Relaxed structures from a DFT study of interstitial Ti in Si3N4 (P63/m)

They can include metastable forms and reference structures, such as a clean host or a free molecule. Learned potentials proposed many of the starting structures, and made any amorphous part.

A periodic cell (N96Si72Ti, charge +2, net moment 2 μB), relaxed in HSE06:
169
Lattice="0 -13.1593 0 11.3963 -6.5797 0 -3.7988 6.5797 11.6104" pbc="T T T"
N 8.614 -15.323 0.73
Si 5.381 -14.683 0.746
Si 10.025 -14.316 0.746
N 5.214 -12.958 0.73
N 1.372 -11.194 0.723
N 8.963 -11.196 0.73
Si -0.21 -10.486 0.73
Si 7.385 -10.479 0.746
N 0.004 -8.772 0.721
N 4.822 -8.76 0.719
N 7.594 -8.769 0.721
Si 1.595 -8.098 0.724
Si 9.186 -8.097 0.73
Si 6.215 -7.728 0.724
N 1.397 -6.376 0.719
N 9.007 -6.374 0.723
N 5.175 -4.602 0.719
Si 3.584 -3.912 0.724
N 1.015 -2.171 0.723
N 3.796 -2.197 0.721
Si 2.419 -1.155 0.73
N 10.377 -17.563 2.177
Si 7.81 -15.831 2.187
N 6.225 -15.131 2.185
N 2.394 -13.365 2.177
N 9.991 -13.362 2.185
Si 5.176 -12.007 2.187
Si 2.208 -11.642 2.178
Si 9.805 -11.639 2.187
N 3.799 -10.968 2.172
N 6.576 -10.985 2.185
Si 4.012 -9.254 2.171
N 2.43 -8.548 2.172
N 10.02 -8.55 2.177
N 6.188 -6.78 2.172
Si 1.375 -5.427 2.17
Si 8.978 -5.426 2.178
Si 6.008 -5.057 2.171
N -0.003 -4.385 2.172
N 2.778 -4.41 2.172
N 7.599 -4.385 2.172
Si 0.209 -2.67 2.178
N 8.617 -15.328 3.634
Si 5.387 -14.682 3.636
Si 10.021 -14.311 3.636
N 5.208 -12.958 3.634
N 1.375 -11.189 3.629
N 8.966 -11.191 3.634
Si -0.21 -10.488 3.628
Si 7.383 -10.484 3.636
N 0.002 -8.774 3.634
N 4.82 -8.754 3.621
N 7.597 -8.77 3.634
Si 1.59 -8.1 3.619
Si 9.188 -8.097 3.628
Si 6.219 -7.732 3.619
N 1.404 -6.377 3.621
N 9.002 -6.374 3.629
N 5.171 -4.608 3.621
Si 3.586 -3.907 3.619
N 1.018 -2.176 3.629
N 3.796 -2.194 3.634
Si 2.417 -1.154 3.628
Si 5.18 -12.011 5.082
Si 2.21 -11.641 5.076
N 3.801 -10.97 5.085
N 6.573 -10.979 5.087
Si 4.01 -9.26 5.06
N 2.432 -8.543 5.076
N -1.398 -6.783 5.087
N 6.181 -6.781 5.076
Si 1.371 -5.423 5.06
Si 8.976 -5.424 5.076
Si -1.596 -5.06 5.082
Si 6.014 -5.055 5.06
N -0.005 -4.387 5.085
N 2.781 -4.415 5.076
N 7.599 -4.382 5.085
Si 0.209 -2.673 5.076
Si 7.811 -2.667 5.082
N -1.373 -1.965 5.083
N 6.221 -1.977 5.087
N 2.388 -0.206 5.083
N -1.016 2.171 5.083
N 8.621 -15.325 6.536
N 5.209 -12.964 6.536
N 1.385 -11.173 6.533
N 8.96 -11.189 6.536
Si -0.208 -10.491 6.527
Si 7.38 -10.481 6.533
N 0.011 -8.775 6.549
N 4.814 -8.753 6.524
N 7.594 -8.762 6.549
Si 1.586 -8.095 6.509
Si 9.189 -8.093 6.527
Si -1.371 -7.73 6.533
Si 6.217 -7.738 6.509
N 1.408 -6.372 6.524
N 8.983 -6.373 6.533
N 5.173 -4.613 6.524
Si 3.592 -3.906 6.509
N 1.027 -2.192 6.533
N 3.79 -2.202 6.549
Si 5.387 -1.527 6.533
Si 2.414 -1.154 6.527
Si 5.186 -12.021 7.982
N 3.796 -10.985 7.99
N 6.56 -10.964 7.988
Si 4.034 -9.307 7.959
N 2.495 -8.445 7.994
N -1.379 -6.779 7.988
N 6.066 -6.775 7.994
Si 1.318 -5.42 7.959
Si -1.608 -5.06 7.982
Si 6.043 -5.011 7.959
N 2.834 -4.518 7.994
N -0.016 -4.375 7.99
N 7.615 -4.378 7.99
Si 0.207 -2.656 7.98
Si 7.817 -2.657 7.982
N -1.369 -1.956 7.98
N 6.215 -1.996 7.988
N 2.378 -0.207 7.98
Si -2.405 1.149 7.98
Si 2.196 1.508 7.98
N -1.011 2.163 7.98
Ti 3.798 -6.58 8.708
Si 7.39 -10.503 9.437
N -0.018 -8.781 9.427
N 7.613 -8.784 9.427
N 4.763 -8.641 9.423
Si -1.395 -7.728 9.437
N 1.531 -6.384 9.423
N 5.101 -4.714 9.423
N -2.431 -4.623 9.436
N 1.037 -2.195 9.429
N 3.8 -2.174 9.427
Si -2.192 -1.519 9.435
Si 5.4 -1.508 9.437
Si 2.411 -1.138 9.435
N -2.42 0.199 9.429
N 5.218 0.207 9.436
N 1.382 1.996 9.429
Si -0.22 2.658 9.434
N -2.789 4.417 9.436
Si 1.554 -8.148 9.457
Si 6.279 -7.739 9.457
Si 3.562 -3.852 9.457
Si 5.183 -12.005 10.889
N 3.806 -10.957 10.867
N 6.57 -10.967 10.884
Si 4.005 -9.253 10.908
N 2.423 -8.546 10.893
N -1.387 -6.786 10.884
N 6.189 -6.787 10.893
Si 1.379 -5.421 10.908
Si -1.592 -5.066 10.889
Si 6.011 -5.064 10.908
N 0.003 -4.397 10.868
N 2.783 -4.406 10.893
N 7.586 -4.384 10.868
Si 0.217 -2.678 10.883
Si 7.805 -2.668 10.889
N -1.364 -1.97 10.881
N 6.212 -1.986 10.884
N 2.387 -0.195 10.881
Si -2.428 1.151 10.883
Si 2.21 1.528 10.883
N -1.025 2.166 10.881

A periodic cell (N96Si72Ti, charge +1, net moment 3 μB), relaxed in HSE06:
169
Lattice="0 -13.1593 0 11.3963 -6.5797 0 -3.7988 6.5797 11.6104" pbc="T T T"
N 8.621 -15.328 0.73
Si 5.386 -14.687 0.728
Si 10.025 -14.31 0.728
N 5.206 -12.962 0.729
N 1.38 -11.181 0.726
N 8.963 -11.188 0.73
Si -0.209 -10.489 0.723
Si 7.379 -10.481 0.728
N 0.008 -8.775 0.735
N 4.832 -8.783 0.711
N 7.594 -8.764 0.735
Si 1.59 -8.092 0.709
Si 9.187 -8.095 0.723
Si 6.212 -7.736 0.709
N 1.373 -6.374 0.711
N 8.992 -6.373 0.726
N 5.189 -4.582 0.711
Si 3.592 -3.911 0.708
N 1.022 -2.185 0.726
N 3.791 -2.2 0.735
Si 2.416 -1.155 0.723
N 10.382 -17.571 2.175
Si 7.814 -15.823 2.177
N 6.219 -15.143 2.182
N 2.383 -13.366 2.175
N 10.003 -13.36 2.182
Si 5.182 -12.016 2.177
Si 2.201 -11.648 2.175
Si 9.795 -11.639 2.177
N 3.797 -10.978 2.182
N 6.568 -10.975 2.182
Si 4.03 -9.286 2.156
N 2.47 -8.479 2.18
N 10.025 -8.541 2.175
N 6.107 -6.78 2.18
Si 1.338 -5.427 2.156
Si 8.986 -5.428 2.175
Si 6.026 -5.026 2.156
N 2.817 -4.48 2.18
N -0.011 -4.379 2.182
N 7.608 -4.381 2.182
Si 0.207 -2.662 2.175
Ti 3.798 -6.58 2.904
N 8.61 -15.327 3.631
Si 5.395 -14.671 3.631
Si 10.006 -14.31 3.631
N 5.213 -12.953 3.631
N 1.377 -11.176 3.624
N 8.968 -11.198 3.631
Si -0.218 -10.496 3.629
Si 7.389 -10.497 3.631
N -0.012 -8.778 3.624
N 7.607 -8.78 3.624
N 4.779 -8.679 3.625
Si 1.57 -8.133 3.65
Si 9.198 -8.099 3.629
Si 6.258 -7.732 3.65
N 1.489 -6.38 3.625
N 8.989 -6.379 3.624
N 5.126 -4.68 3.625
Si 3.566 -3.873 3.65
N 1.028 -2.184 3.624
N 3.799 -2.181 3.624
Si 2.414 -1.143 3.629
Si 5.18 -12.004 5.082
Si 2.21 -11.632 5.078
N 3.805 -10.959 5.07
N 6.574 -10.974 5.079
Si 4.004 -9.248 5.097
N 2.407 -8.577 5.094
N -1.396 -6.786 5.079
N 6.223 -6.785 5.094
Si 1.384 -5.423 5.097
Si 8.967 -5.429 5.078
Si -1.591 -5.064 5.082
Si 6.006 -5.067 5.097
N 0.002 -4.395 5.07
N 2.764 -4.376 5.094
N 7.588 -4.384 5.07
Si 0.217 -2.678 5.078
Si 7.805 -2.67 5.082
N -1.367 -1.971 5.076
N 6.216 -1.978 5.079
N 2.39 -0.197 5.076
N -1.025 2.169 5.076
N 8.611 -15.33 6.529
N 5.209 -12.953 6.529
N 1.371 -11.188 6.526
N 8.969 -11.195 6.529
Si -0.216 -10.491 6.529
Si 7.388 -10.488 6.534
N -0.007 -8.776 6.532
N 7.603 -8.776 6.532
N 4.816 -8.742 6.536
Si 1.582 -8.107 6.547
Si 9.192 -8.1 6.529
Si -1.382 -7.734 6.534
Si 6.228 -7.735 6.547
N 1.416 -6.38 6.535
N 9.002 -6.377 6.526
N 5.162 -4.616 6.536
Si 3.584 -3.897 6.547
N 1.02 -2.174 6.526
N 3.798 -2.187 6.532
Si 5.388 -1.517 6.534
Si 2.417 -1.148 6.529
Si 5.178 -12.005 7.982
N 3.799 -10.964 7.977
N 6.578 -10.984 7.983
Si 4.011 -9.25 7.989
N 2.424 -8.552 7.99
N -1.407 -6.785 7.983
N 6.194 -6.783 7.99
Si 1.379 -5.428 7.989
Si -1.59 -5.062 7.982
Si 6.005 -5.06 7.989
N 0 -4.388 7.977
N 2.776 -4.404 7.99
N 7.594 -4.386 7.977
Si 0.213 -2.674 7.976
Si 7.807 -2.672 7.982
N -1.37 -1.969 7.978
N 6.222 -1.969 7.983
N 2.39 -0.201 7.978
Si -2.424 1.152 7.976
Si 2.208 1.523 7.976
N -1.022 2.17 7.978
Si 7.387 -10.487 9.433
N -0.002 -8.775 9.438
N 7.599 -8.773 9.439
N 4.819 -8.75 9.438
Si 1.589 -8.102 9.44
Si -1.38 -7.734 9.433
Si 6.221 -7.731 9.44
N 1.407 -6.379 9.437
N -2.425 -4.61 9.433
N 5.167 -4.61 9.438
Si 3.584 -3.905 9.44
N 1.021 -2.176 9.426
N 3.797 -2.191 9.439
Si -2.207 -1.519 9.427
Si 5.388 -1.518 9.433
Si 2.418 -1.151 9.427
N -2.396 0.203 9.426
N 5.204 0.205 9.433
N 1.373 1.973 9.426
Si -0.213 2.671 9.427
N -2.781 4.405 9.433
Si 5.179 -12.005 10.882
N 3.804 -10.962 10.884
N 6.582 -10.988 10.886
Si 4.013 -9.248 10.887
N 2.426 -8.551 10.89
N -1.412 -6.786 10.886
N 6.191 -6.782 10.89
Si 1.38 -5.432 10.887
Si -1.591 -5.063 10.882
Si 6.001 -5.059 10.887
N -0.001 -4.393 10.884
N 2.777 -4.406 10.89
N 7.591 -4.383 10.884
Si 0.214 -2.682 10.869
Si 7.806 -2.671 10.882
N -1.365 -1.963 10.88
N 6.224 -1.964 10.886
N 2.381 -0.2 10.881
Si -2.431 1.156 10.869
Si 2.215 1.527 10.869
N -1.019 2.163 10.88

A periodic cell (N96Si72Ti, charge +2, net moment 2 μB), relaxed in DD-r2SCAN (24.8% exact exchange):
169
Lattice="0 -13.1054 0 11.3496 -6.5527 0 -3.7832 6.5527 11.5686" pbc="T T T"
N 8.576 -15.263 0.726
Si 5.359 -14.62 0.742
Si 9.981 -14.259 0.743
N 5.192 -12.902 0.726
N 8.929 -11.152 0.726
N 1.368 -11.149 0.721
Si -0.207 -10.444 0.727
Si 7.357 -10.437 0.742
N 0.003 -8.736 0.718
N 4.801 -8.726 0.717
N 7.563 -8.734 0.718
Si 1.587 -8.063 0.722
Si 9.147 -8.062 0.727
Si 6.188 -7.699 0.722
N 1.391 -6.348 0.717
N 8.969 -6.346 0.721
N 5.155 -4.584 0.717
Si 3.572 -3.897 0.722
N 1.009 -2.164 0.721
N 3.781 -2.188 0.718
Si 2.407 -1.153 0.727
N 10.336 -17.49 2.169
Si 7.775 -15.767 2.179
N 6.197 -15.068 2.176
N 2.384 -13.313 2.169
N 9.95 -13.31 2.176
Si 5.157 -11.956 2.179
Si 2.199 -11.597 2.17
Si 9.766 -11.594 2.179
N 3.783 -10.924 2.164
N 6.551 -10.939 2.176
Si 3.993 -9.216 2.163
N 2.417 -8.512 2.165
N 9.977 -8.514 2.169
N 6.162 -6.756 2.165
Si 1.371 -5.403 2.163
Si 8.943 -5.402 2.17
Si 5.984 -5.039 2.163
N -0.003 -4.368 2.164
N 2.768 -4.391 2.165
N 7.567 -4.367 2.165
Si 0.206 -2.659 2.17
N 8.58 -15.268 3.621
Si 5.364 -14.619 3.622
Si 9.978 -14.255 3.622
N 5.186 -12.903 3.621
N 1.371 -11.144 3.616
N 8.931 -11.146 3.621
Si -0.207 -10.446 3.615
Si 7.355 -10.442 3.622
N 0.001 -8.738 3.621
N 4.797 -8.719 3.609
N 7.565 -8.735 3.621
Si 1.582 -8.064 3.606
Si 9.149 -8.061 3.615
Si 6.192 -7.702 3.606
N 1.398 -6.349 3.609
N 8.964 -6.345 3.616
N 5.151 -4.591 3.609
Si 3.573 -3.892 3.606
N 1.012 -2.169 3.616
N 3.781 -2.186 3.621
Si 2.406 -1.151 3.615
Si 3.991 -9.221 5.043
Si 1.367 -5.399 5.043
Si 5.989 -5.038 5.043
Si 5.16 -11.959 5.063
Si 2.201 -11.596 5.058
N 3.785 -10.924 5.067
N 6.548 -10.933 5.068
N 2.42 -8.507 5.059
N -1.393 -6.758 5.069
N 6.156 -6.756 5.059
Si 8.941 -5.4 5.058
Si -1.589 -5.043 5.063
N -0.005 -4.369 5.067
N 2.772 -4.396 5.059
N 7.567 -4.365 5.067
Si 0.205 -2.662 5.058
Si 7.776 -2.656 5.063
N -1.37 -1.957 5.064
N 6.193 -1.969 5.069
N 2.379 -0.207 5.065
N -1.011 2.164 5.064
N 8.584 -15.263 6.512
N 5.188 -12.908 6.512
N 1.38 -11.129 6.509
N 8.925 -11.145 6.512
Si -0.205 -10.449 6.504
Si 7.352 -10.44 6.509
N 0.01 -8.739 6.525
N 4.791 -8.717 6.503
N 7.562 -8.727 6.525
Si 1.578 -8.061 6.487
Si 9.15 -8.058 6.504
Si -1.368 -7.701 6.509
Si 6.191 -7.708 6.487
N 1.404 -6.344 6.503
N 8.947 -6.345 6.509
N 5.153 -4.597 6.503
Si 3.579 -3.889 6.487
N 1.02 -2.184 6.509
N 3.775 -2.193 6.525
Si 5.364 -1.518 6.509
Si 2.402 -1.151 6.504
Si 4.014 -9.273 7.931
Si 1.311 -5.393 7.931
Si 6.022 -4.992 7.931
Si 5.167 -11.971 7.953
N 3.78 -10.943 7.961
N 6.536 -10.92 7.958
N 2.479 -8.417 7.966
N -1.376 -6.754 7.959
N 6.049 -6.749 7.966
Si -1.602 -5.043 7.953
N 2.819 -4.492 7.966
N -0.018 -4.356 7.961
N 7.585 -4.36 7.961
Si 0.203 -2.644 7.951
Si 7.782 -2.645 7.953
N 6.188 -1.985 7.958
N -1.366 -1.947 7.951
N 2.368 -0.208 7.951
Si -2.393 1.145 7.951
Si 2.187 1.499 7.951
N -1.004 2.155 7.951
Ti 3.782 -6.553 8.677
Si 7.362 -10.461 9.403
N -0.02 -8.746 9.393
N 7.583 -8.75 9.393
N 4.746 -8.614 9.388
Si 1.542 -8.113 9.423
Si -1.392 -7.698 9.403
Si 6.254 -7.712 9.423
N 1.516 -6.357 9.388
N 5.086 -4.688 9.388
N -2.419 -4.606 9.402
Si 3.551 -3.833 9.423
N 1.029 -2.186 9.395
N 3.784 -2.163 9.393
Si -2.183 -1.51 9.401
Si 5.378 -1.499 9.403
Si 2.398 -1.135 9.401
N -2.409 0.201 9.395
N 5.197 0.208 9.402
N 1.377 1.985 9.395
Si -0.217 2.645 9.401
N -2.78 4.397 9.402
N 3.79 -10.913 10.829
N 6.545 -10.922 10.845
N -1.382 -6.761 10.845
N 0.003 -4.379 10.829
N 7.555 -4.366 10.829
Si 0.213 -2.666 10.845
N -1.361 -1.961 10.842
N 6.185 -1.976 10.845
N 2.377 -0.197 10.842
Si -2.416 1.148 10.845
Si 2.201 1.518 10.845
N -1.019 2.158 10.842
Si 5.163 -11.954 10.85
Si 3.986 -9.216 10.867
N 2.412 -8.508 10.851
N 6.161 -6.762 10.851
Si 1.374 -5.398 10.867
Si -1.585 -5.048 10.85
Si 5.987 -5.045 10.867
N 2.774 -4.388 10.851
Si 7.77 -2.657 10.85

A periodic cell (N96Si72Ti, charge +1, net moment 3 μB), relaxed in DD-r2SCAN (24.8% exact exchange):
169
Lattice="0 -13.1054 0 11.3496 -6.5527 0 -3.7832 6.5527 11.5686" pbc="T T T"
N 8.583 -15.266 0.726
Si 5.364 -14.624 0.725
Si 9.982 -14.253 0.725
N 5.185 -12.907 0.726
N 1.376 -11.137 0.724
N 8.928 -11.144 0.726
Si -0.205 -10.447 0.721
Si 7.352 -10.439 0.725
N 0.007 -8.739 0.733
N 4.809 -8.746 0.712
N 7.564 -8.729 0.733
Si 1.582 -8.058 0.708
Si 9.149 -8.059 0.721
Si 6.186 -7.706 0.708
N 1.37 -6.345 0.712
N 8.955 -6.345 0.724
N 5.168 -4.567 0.712
Si 3.579 -3.894 0.708
N 1.016 -2.176 0.724
N 3.776 -2.19 0.733
Si 2.404 -1.152 0.721
Si 4.01 -9.251 2.15
Si 1.332 -5.4 2.15
Si 6.006 -5.007 2.15
N 10.342 -17.499 2.167
Si 7.78 -15.756 2.169
N 6.192 -15.079 2.174
N 2.373 -13.313 2.167
N 9.961 -13.308 2.174
Si 5.163 -11.966 2.169
Si 2.192 -11.603 2.168
Si 9.754 -11.595 2.169
N 3.781 -10.936 2.174
N 6.544 -10.93 2.174
N 2.454 -8.453 2.173
N 9.982 -8.504 2.167
N 6.092 -6.753 2.174
Si 8.951 -5.405 2.167
N 2.801 -4.452 2.173
N -0.013 -4.36 2.174
N 7.579 -4.362 2.174
Si 0.204 -2.65 2.168
Ti 3.783 -6.553 2.893
N 8.572 -15.265 3.618
Si 5.373 -14.608 3.618
Si 9.963 -14.253 3.618
N 5.192 -12.898 3.618
N 8.932 -11.154 3.618
N 1.373 -11.132 3.612
Si -0.215 -10.455 3.616
Si 7.361 -10.455 3.618
N -0.014 -8.743 3.611
N 4.764 -8.653 3.612
N 7.578 -8.746 3.611
Si 1.559 -8.099 3.635
Si 9.16 -8.064 3.616
Si 6.233 -7.705 3.635
N 1.473 -6.352 3.612
N 8.953 -6.35 3.612
N 5.111 -4.653 3.612
Si 3.555 -3.854 3.635
N 1.021 -2.176 3.612
N 3.784 -2.17 3.611
Si 2.402 -1.14 3.616
Si 5.161 -11.953 5.064
Si 2.201 -11.587 5.061
N 3.789 -10.915 5.053
N 6.549 -10.929 5.061
Si 3.985 -9.211 5.077
N 2.397 -8.539 5.073
N -1.39 -6.76 5.061
N 6.195 -6.76 5.073
Si 1.379 -5.399 5.077
Si 8.933 -5.405 5.06
Si -1.584 -5.046 5.064
Si 5.983 -5.048 5.077
N 0.001 -4.377 5.053
N 2.756 -4.36 5.073
N 7.558 -4.366 5.053
Si 0.213 -2.666 5.061
Si 7.77 -2.659 5.064
N -1.363 -1.962 5.059
N 6.189 -1.969 5.061
N 2.38 -0.199 5.059
N -1.018 2.161 5.059
N 8.575 -15.269 6.506
N 5.187 -12.898 6.506
N 1.368 -11.143 6.503
N 8.935 -11.15 6.506
Si -0.212 -10.448 6.506
Si 7.36 -10.446 6.511
N -0.006 -8.74 6.508
N 4.794 -8.708 6.511
N 7.571 -8.74 6.508
Si 1.576 -8.07 6.522
Si 9.153 -8.064 6.506
Si -1.377 -7.704 6.511
Si 6.2 -7.705 6.522
N 1.41 -6.351 6.511
N 8.965 -6.348 6.503
N 5.144 -4.599 6.511
Si 3.572 -3.883 6.522
N 1.014 -2.167 6.503
N 3.782 -2.179 6.508
Si 5.365 -1.508 6.511
Si 2.406 -1.146 6.507
N 3.784 -10.919 7.949
N 0 -4.371 7.949
N 7.563 -4.368 7.949
Si 0.21 -2.663 7.949
Si -2.412 1.149 7.949
Si 2.2 1.514 7.949
Si 5.158 -11.954 7.954
N 6.553 -10.938 7.954
Si 3.992 -9.212 7.96
N 2.413 -8.516 7.96
N -1.401 -6.76 7.954
N 6.168 -6.757 7.96
Si 1.375 -5.404 7.96
Si -1.583 -5.044 7.954
Si 5.981 -5.042 7.96
N 2.767 -4.385 7.96
Si 7.772 -2.661 7.954
N -1.367 -1.96 7.951
N 6.195 -1.96 7.954
N 2.38 -0.203 7.951
N -1.016 2.163 7.951
Si 7.359 -10.445 9.4
N -0.002 -8.739 9.404
N 4.797 -8.716 9.403
N 7.568 -8.737 9.405
Si 1.582 -8.067 9.405
Si -1.376 -7.704 9.4
Si 6.194 -7.702 9.405
N 1.402 -6.35 9.403
N -2.413 -4.592 9.399
N 5.148 -4.592 9.403
Si 3.572 -3.89 9.405
N 1.015 -2.168 9.393
N 3.781 -2.182 9.405
Si -2.199 -1.511 9.394
Si 5.365 -1.509 9.4
Si 2.407 -1.149 9.394
N -2.386 0.205 9.393
N 5.182 0.207 9.399
N 1.369 1.963 9.393
Si -0.21 2.659 9.394
N -2.772 4.385 9.399
Si 5.159 -11.954 10.843
N 3.787 -10.918 10.845
N 6.557 -10.942 10.847
Si 3.994 -9.21 10.847
N -1.406 -6.761 10.847
Si 1.376 -5.407 10.847
Si -1.583 -5.044 10.843
Si 5.978 -5.041 10.847
N 0 -4.374 10.845
N 7.56 -4.366 10.845
Si 0.21 -2.67 10.832
Si 7.772 -2.66 10.843
N -1.362 -1.954 10.843
N 6.196 -1.956 10.847
N 2.372 -0.202 10.843
Si -2.419 1.152 10.832
Si 2.206 1.518 10.832
N -1.012 2.156 10.843
N 2.414 -8.515 10.85
N 6.166 -6.757 10.851
N 2.767 -4.386 10.85

A periodic cell (N96Si72Ti, charge +2, net moment 2 μB), relaxed in r2SCAN:
169
Lattice="0 -13.173 0 11.4081 -6.5865 0 -3.8027 6.5865 11.6245" pbc="T T T"
N 8.621 -15.341 0.731
Si 5.386 -14.696 0.748
Si 10.033 -14.333 0.748
N 5.219 -12.97 0.731
N 1.375 -11.207 0.724
N 8.974 -11.209 0.731
Si -0.208 -10.498 0.731
Si 7.395 -10.491 0.747
N 0.003 -8.782 0.722
N 4.825 -8.77 0.72
N 7.602 -8.779 0.722
Si 1.595 -8.104 0.725
Si 9.194 -8.104 0.731
Si 6.22 -7.739 0.725
N 1.399 -6.381 0.72
N 9.017 -6.379 0.724
N 5.181 -4.609 0.72
Si 3.591 -3.917 0.725
N 1.014 -2.174 0.724
N 3.8 -2.2 0.722
Si 2.42 -1.158 0.731
N 10.39 -17.581 2.18
Si 7.814 -15.848 2.19
N 6.229 -15.145 2.188
N 2.395 -13.381 2.18
N 10.001 -13.378 2.188
Si 5.183 -12.017 2.19
Si 2.21 -11.657 2.18
Si 9.816 -11.654 2.19
N 3.802 -10.98 2.175
N 6.584 -10.996 2.188
Si 4.013 -9.264 2.173
N 2.43 -8.556 2.174
N 10.029 -8.558 2.18
N 6.193 -6.79 2.175
Si 1.378 -5.431 2.173
Si 8.989 -5.43 2.18
Si 6.015 -5.065 2.173
N -0.003 -4.39 2.175
N 2.783 -4.414 2.174
N 7.606 -4.39 2.175
Si 0.207 -2.673 2.18
N 8.624 -15.346 3.639
Si 5.392 -14.695 3.64
Si 10.029 -14.329 3.64
N 5.213 -12.97 3.639
N 1.378 -11.202 3.633
N 8.977 -11.204 3.639
Si -0.208 -10.5 3.633
Si 7.393 -10.496 3.64
N 0.001 -8.783 3.638
N 4.822 -8.764 3.625
N 7.604 -8.78 3.638
Si 1.59 -8.106 3.623
Si 9.196 -8.103 3.633
Si 6.223 -7.742 3.623
N 1.406 -6.382 3.625
N 9.011 -6.379 3.633
N 5.177 -4.614 3.625
Si 3.592 -3.912 3.623
N 1.017 -2.179 3.633
N 3.8 -2.197 3.638
Si 2.418 -1.157 3.633
Si 5.187 -12.021 5.088
Si 2.213 -11.656 5.082
N 3.805 -10.981 5.091
N 6.581 -10.99 5.094
Si 4.011 -9.269 5.066
N 2.433 -8.551 5.082
N -1.401 -6.792 5.094
N 6.187 -6.79 5.082
Si 1.374 -5.427 5.066
Si 8.987 -5.428 5.082
Si -1.597 -5.069 5.088
Si 6.021 -5.064 5.066
N -0.005 -4.392 5.091
N 2.786 -4.419 5.082
N 7.606 -4.387 5.091
Si 0.206 -2.675 5.082
Si 7.816 -2.67 5.088
N -1.376 -1.967 5.089
N 6.225 -1.978 5.094
N 2.39 -0.208 5.089
N -1.016 2.174 5.089
N 8.628 -15.342 6.544
N 5.215 -12.975 6.544
N 1.387 -11.187 6.541
N 8.971 -11.203 6.544
Si -0.206 -10.503 6.535
Si 7.39 -10.494 6.541
N 4.817 -8.763 6.531
Si 1.586 -8.102 6.516
Si 9.198 -8.1 6.535
Si -1.376 -7.74 6.541
Si 6.223 -7.748 6.516
N 1.409 -6.377 6.531
N 8.993 -6.378 6.541
N 5.18 -4.62 6.531
Si 3.598 -3.91 6.516
N 1.026 -2.195 6.541
Si 5.391 -1.526 6.541
Si 2.414 -1.157 6.535
N 0.01 -8.785 6.556
N 7.602 -8.772 6.556
N 3.794 -2.204 6.556
Si 5.193 -12.032 7.992
N 3.8 -10.997 7.999
N 6.569 -10.976 7.997
Si 4.035 -9.317 7.968
N 2.494 -8.457 8.004
N -1.383 -6.788 7.997
N 6.076 -6.784 8.004
Si 1.321 -5.423 7.968
Si -1.609 -5.069 7.992
Si 6.05 -5.019 7.968
N 2.836 -4.519 8.004
N -0.017 -4.38 7.999
N 7.623 -4.383 7.999
Si 0.204 -2.659 7.989
Si 7.822 -2.659 7.992
N -1.372 -1.958 7.99
N 6.22 -1.996 7.997
N 2.381 -0.209 7.99
Si -2.406 1.152 7.989
Si 2.199 1.507 7.989
N -1.01 2.166 7.99
Ti 3.802 -6.587 8.719
Si 7.4 -10.514 9.448
N -0.019 -8.79 9.439
N 7.621 -8.794 9.439
N 4.768 -8.655 9.434
Si -1.398 -7.738 9.448
N 1.528 -6.389 9.434
N 5.11 -4.716 9.434
N -2.432 -4.629 9.448
N 1.034 -2.197 9.44
N 3.804 -2.176 9.439
Si -2.195 -1.518 9.446
Si 5.405 -1.507 9.448
Si 2.411 -1.142 9.446
N -2.421 0.202 9.44
N 5.223 0.209 9.448
N 1.384 1.995 9.44
Si -0.218 2.659 9.446
N -2.794 4.42 9.448
Si 1.554 -8.154 9.469
Si 6.283 -7.75 9.469
Si 3.569 -3.856 9.469
Si 5.19 -12.016 10.903
N 3.81 -10.97 10.882
N 6.578 -10.978 10.897
Si 4.006 -9.263 10.922
N 2.424 -8.554 10.906
N -1.389 -6.795 10.897
N 6.194 -6.796 10.907
Si 1.381 -5.425 10.922
Si -1.594 -5.074 10.903
Si 6.018 -5.071 10.922
N 0.002 -4.402 10.882
N 2.787 -4.41 10.906
N 7.594 -4.388 10.882
Si 0.214 -2.68 10.897
Si 7.81 -2.67 10.903
N -1.367 -1.971 10.894
N 6.217 -1.987 10.897
N 2.389 -0.198 10.894
Si -2.429 1.154 10.897
Si 2.212 1.526 10.897
N -1.024 2.168 10.894
